Relaxed crystal structures

TlBi2AsTe2 (P-3m1), relaxed in r2SCAN+rVV10:
{"group": "P-3m1", "cell": {"a": 4.382, "c": 11.395}, "sites": [["Tl", "1a", 0, 0, 0], ["Te", "2d", "1/3", "2/3", 0.1938], ["Bi", "2d", "2/3", "1/3", 0.357], ["As", "1b", 0, 0, 0.5]]}

LiBi2AsTe2 (P-3m1), relaxed in r2SCAN+rVV10:
{"group": "P-3m1", "cell": {"a": 4.305, "c": 10.525}, "sites": [["Li", "1a", 0, 0, 0], ["Te", "2d", "1/3", "2/3", 0.16], ["Bi", "2d", "2/3", "1/3", 0.3418], ["As", "1b", 0, 0, 0.5]]}

As2Po2Te (R-3m), relaxed in r2SCAN+rVV10:
{"group": "R-3m", "cell": {"a": 4.133, "c": 29.822}, "sites": [["Te", "3a", 0, 0, 0], ["As", "6c", 0, 0, 0.3937], ["Po", "6c", 0, 0, 0.2171]]}

HfAsTe (Immm), relaxed in r2SCAN:
{"group": "Immm", "cell": {"a": 3.746, "b": 13.305, "c": 5.648}, "sites": [["Hf", "4g", 0, 0.1241, 0], ["Te", "4h", 0, 0.2053, 0.5], ["As", "4j", 0.5, 0, 0.2207]]}

Zr2SbAsTe2 (Pmmn), relaxed in r2SCAN:
{"group": "Pmmn", "origin": 1, "cell": {"a": 3.84, "b": 13.598, "c": 5.605}, "sites": [["Zr", "4e", 0, 0.1241, 0.2485], ["Te", "4e", 0, 0.2095, 0.7485], ["As", "2b", 0, 0.5, 0.5212], ["Sb", "2b", 0, 0.5, 0.0367]]}

ScZrAsTe3 (Pmmm), relaxed in r2SCAN:
{"group": "Pmmm", "cell": {"a": 3.884, "b": 13.571, "c": 5.873}, "sites": [["Zr", "2m", 0, 0.1226, 0], ["Te", "2n", 0, 0.1998, 0.5], ["As", "2s", 0.5, 0, 0.2091], ["Sc", "2p", 0.5, 0.3604, 0.5], ["Te", "2o", 0.5, 0.2854, 0], ["Te", "2r", 0, 0.5, 0.2518]]}

ZrTiAs2Te2 (Pmmm), relaxed in r2SCAN+rVV10:
{"group": "Pmmm", "cell": {"a": 3.655, "b": 13.131, "c": 5.37}, "sites": [["Ti", "2m", 0, 0.1145, 0], ["Te", "2n", 0, 0.1983, 0.5], ["As", "2s", 0.5, 0, 0.2429], ["Zr", "2p", 0.5, 0.3763, 0.5], ["Te", "2o", 0.5, 0.2805, 0], ["As", "2r", 0, 0.5, 0.2384]]}
